Relaxed structures from a DFT study of PF3 adsorbed on Al/Co-terminated CoAl(110)

They can include metastable forms and reference structures, such as a clean host or a free molecule. Learned potentials proposed many of the starting structures, and made any amorphous part.

A slab (Al32Co32F3P), relaxed in rev-vdW-DF2 with the first 32 atoms held:
68
Lattice="9.8332 0 0 -3.2777 9.2708 0 0 0 22.5" pbc="T T F"
Al 0 0 6
Co 2.458 0 6
Al 4.917 0 6
Co 7.375 0 6
Co -0.819 2.318 6
Al 1.639 2.318 6
Co 4.097 2.318 6
Al 6.555 2.318 6
Al -1.639 4.635 6
Co 0.819 4.635 6
Al 3.278 4.635 6
Co 5.736 4.635 6
Co -2.458 6.953 6
Al 0 6.953 6
Co 2.458 6.953 6
Al 4.917 6.953 6
Co 0.819 1.159 8.007
Al 3.278 1.159 8.007
Co 5.736 1.159 8.007
Al 8.194 1.159 8.007
Al 0 3.477 8.007
Co 2.458 3.477 8.007
Al 4.917 3.477 8.007
Co 7.375 3.477 8.007
Co -0.819 5.794 8.007
Al 1.639 5.794 8.007
Co 4.097 5.794 8.007
Al 6.555 5.794 8.007
Al -1.639 8.112 8.007
Co 0.819 8.112 8.007
Al 3.278 8.112 8.007
Co 5.736 8.112 8.007
Al 0.003 0.004 10.018
Co 2.458 0.001 9.994
Al 4.916 0.001 10.012
Co -0.818 2.318 9.994
Al 1.637 2.315 10.018
Co 4.095 2.317 9.994
Al 6.557 2.316 10.012
Al -1.638 4.635 10.012
Co 0.82 4.633 9.994
Al 3.275 4.631 10.036
Co 5.715 4.649 10.014
Co 2.478 6.938 10.015
Co -2.46 6.955 9.995
Al -0.002 6.954 10.012
Al 4.92 6.958 10.034
Co 4.1 9.27 9.996
Co 0.822 1.162 11.947
Co 5.737 1.157 11.938
Co 2.446 3.458 11.946
Co 7.378 3.475 11.926
Co -0.82 5.794 11.938
Co 0.818 8.114 11.925
Co 5.751 8.132 11.942
Al 3.28 1.15 12.148
Al 8.195 1.17 12.144
Al -0.008 3.475 12.148
Al 4.93 3.451 12.095
Al 1.611 5.797 12.096
Co 4.1 5.797 12.113
Al 6.58 5.787 12.097
Al -1.628 8.116 12.144
Al 3.264 8.132 12.098
P 4.085 5.771 14.157
F 4.555 4.476 14.956
F 2.731 5.983 14.967
F 4.948 6.809 14.992

A slab (Al32Co32F3P), relaxed in rev-vdW-DF2 with the first 32 atoms held:
68
Lattice="9.8332 0 0 -3.2777 9.2708 0 0 0 22.5" pbc="T T F"
Al 0 0 6
Co 2.458 0 6
Al 4.917 0 6
Co 7.375 0 6
Co -0.819 2.318 6
Al 1.639 2.318 6
Co 4.097 2.318 6
Al 6.555 2.318 6
Al -1.639 4.635 6
Co 0.819 4.635 6
Al 3.278 4.635 6
Co 5.736 4.635 6
Co -2.458 6.953 6
Al 0 6.953 6
Co 2.458 6.953 6
Al 4.917 6.953 6
Co 0.819 1.159 8.007
Al 3.278 1.159 8.007
Co 5.736 1.159 8.007
Al 8.194 1.159 8.007
Al 0 3.477 8.007
Co 2.458 3.477 8.007
Al 4.917 3.477 8.007
Co 7.375 3.477 8.007
Co -0.819 5.794 8.007
Al 1.639 5.794 8.007
Co 4.097 5.794 8.007
Al 6.555 5.794 8.007
Al -1.639 8.112 8.007
Co 0.819 8.112 8.007
Al 3.278 8.112 8.007
Co 5.736 8.112 8.007
Al 0.001 0 10.012
Co 7.354 0.014 10.016
Co -0.821 2.32 9.995
Al 1.637 2.319 10.012
Co 4.117 2.303 10.014
Al 6.559 2.322 10.035
Al -1.636 4.64 10.018
Co 0.819 4.636 9.994
Al 3.276 4.636 10.012
Co 5.739 4.635 9.995
Co -2.457 6.953 9.994
Al -0.002 6.95 10.018
Co 2.456 6.953 9.994
Al 4.918 6.952 10.012
Co -0.819 9.269 9.994
Al 1.636 9.266 10.036
Co 0.819 1.159 11.938
Co 2.456 3.479 11.926
Co 7.389 3.497 11.942
Co -0.818 5.797 11.948
Co 4.097 5.793 11.938
Co 0.807 8.093 11.945
Co 5.738 8.111 11.925
Al 3.25 1.165 12.095
Co 5.737 1.162 12.114
Al 8.219 1.154 12.098
Al 0.01 3.48 12.145
Al 4.9 3.497 12.097
Al 1.64 5.785 12.148
Al 6.555 5.805 12.144
Al -1.648 8.11 12.147
Al 3.289 8.087 12.096
P 5.727 1.145 14.158
F 6.6 0.095 14.976
F 4.374 0.895 14.959
F 6.18 2.423 14.985

A slab (Al32Co32F3P), relaxed in rev-vdW-DF2 with the first 32 atoms held:
68
Lattice="9.8332 0 0 -3.2777 9.2708 0 0 0 22.5" pbc="T T F"
Al 0 0 6
Co 2.458 0 6
Al 4.917 0 6
Co 7.375 0 6
Co -0.819 2.318 6
Al 1.639 2.318 6
Co 4.097 2.318 6
Al 6.555 2.318 6
Al -1.639 4.635 6
Co 0.819 4.635 6
Al 3.278 4.635 6
Co 5.736 4.635 6
Co -2.458 6.953 6
Al 0 6.953 6
Co 2.458 6.953 6
Al 4.917 6.953 6
Co 0.819 1.159 8.007
Al 3.278 1.159 8.007
Co 5.736 1.159 8.007
Al 8.194 1.159 8.007
Al 0 3.477 8.007
Co 2.458 3.477 8.007
Al 4.917 3.477 8.007
Co 7.375 3.477 8.007
Co -0.819 5.794 8.007
Al 1.639 5.794 8.007
Co 4.097 5.794 8.007
Al 6.555 5.794 8.007
Al -1.639 8.112 8.007
Co 0.819 8.112 8.007
Al 3.278 8.112 8.007
Co 5.736 8.112 8.007
Al 0.001 -0.001 10.012
Co 7.354 0.014 10.015
Al 1.637 2.319 10.012
Co 4.117 2.303 10.015
Al 6.559 2.322 10.035
Co 9.012 2.32 9.996
Al -1.636 4.64 10.018
Co 0.819 4.637 9.994
Al 3.277 4.636 10.012
Co 5.739 4.635 9.996
Co -2.457 6.953 9.994
Al -0.002 6.951 10.018
Co 2.456 6.953 9.994
Al 4.918 6.952 10.012
Co -0.819 9.269 9.994
Al 1.635 9.266 10.036
Co 0.818 1.159 11.938
Co 2.456 3.479 11.925
Co 7.389 3.497 11.942
Co -0.817 5.797 11.947
Co 4.097 5.793 11.938
Co 0.806 8.094 11.946
Co 5.738 8.111 11.926
Al 3.249 1.162 12.095
Co 5.738 1.162 12.114
Al 8.218 1.152 12.098
Al 0.01 3.481 12.144
Al 4.902 3.497 12.098
Al 1.64 5.786 12.148
Al 6.556 5.806 12.144
Al -1.648 8.111 12.148
Al 3.291 8.086 12.095
P 5.718 1.134 14.157
F 4.353 1.289 14.962
F 6.533 2.208 14.995
F 2.961 9.131 14.958

A slab (Al32Co32F3P), relaxed in rev-vdW-DF2 with the first 32 atoms held:
68
Lattice="9.8332 0 0 -3.2777 9.2708 0 0 0 22.5" pbc="T T F"
Al 0 0 6
Co 2.458 0 6
Al 4.917 0 6
Co 7.375 0 6
Co -0.819 2.318 6
Al 1.639 2.318 6
Co 4.097 2.318 6
Al 6.555 2.318 6
Al -1.639 4.635 6
Co 0.819 4.635 6
Al 3.278 4.635 6
Co 5.736 4.635 6
Co -2.458 6.953 6
Al 0 6.953 6
Co 2.458 6.953 6
Al 4.917 6.953 6
Co 0.819 1.159 8.007
Al 3.278 1.159 8.007
Co 5.736 1.159 8.007
Al 8.194 1.159 8.007
Al 0 3.477 8.007
Co 2.458 3.477 8.007
Al 4.917 3.477 8.007
Co 7.375 3.477 8.007
Co -0.819 5.794 8.007
Al 1.639 5.794 8.007
Co 4.097 5.794 8.007
Al 6.555 5.794 8.007
Al -1.639 8.112 8.007
Co 0.819 8.112 8.007
Al 3.278 8.112 8.007
Co 5.736 8.112 8.007
Al 0.002 0.003 10.018
Co 2.457 0 9.994
Al 4.915 0.002 10.012
Co 7.377 0 9.994
Co -0.819 2.317 9.994
Al 1.636 2.313 10.018
Co 4.094 2.319 9.996
Al 6.556 2.317 10.012
Al -1.637 4.634 10.012
Co 0.821 4.633 9.996
Al 3.274 4.631 10.035
Co 5.716 4.65 10.015
Co 2.479 6.939 10.015
Co -2.459 6.955 9.994
Al -0.001 6.954 10.012
Al 4.92 6.958 10.036
Co 0.817 1.156 11.947
Co 5.736 1.16 11.938
Co 2.444 3.456 11.942
Co 7.377 3.474 11.926
Co -0.818 5.794 11.938
Co 0.817 8.113 11.925
Co 5.749 8.13 11.945
Al 3.278 1.147 12.144
Al 8.193 1.168 12.148
Al -0.011 3.473 12.144
Al 4.932 3.457 12.098
Al 1.615 5.801 12.098
Co 4.095 5.791 12.114
Al 6.584 5.79 12.095
Al -1.63 8.114 12.148
Al 3.265 8.138 12.095
P 4.115 5.819 14.157
F 3.433 4.656 14.995
F 5.493 5.82 14.956
F 3.455 7.022 14.964
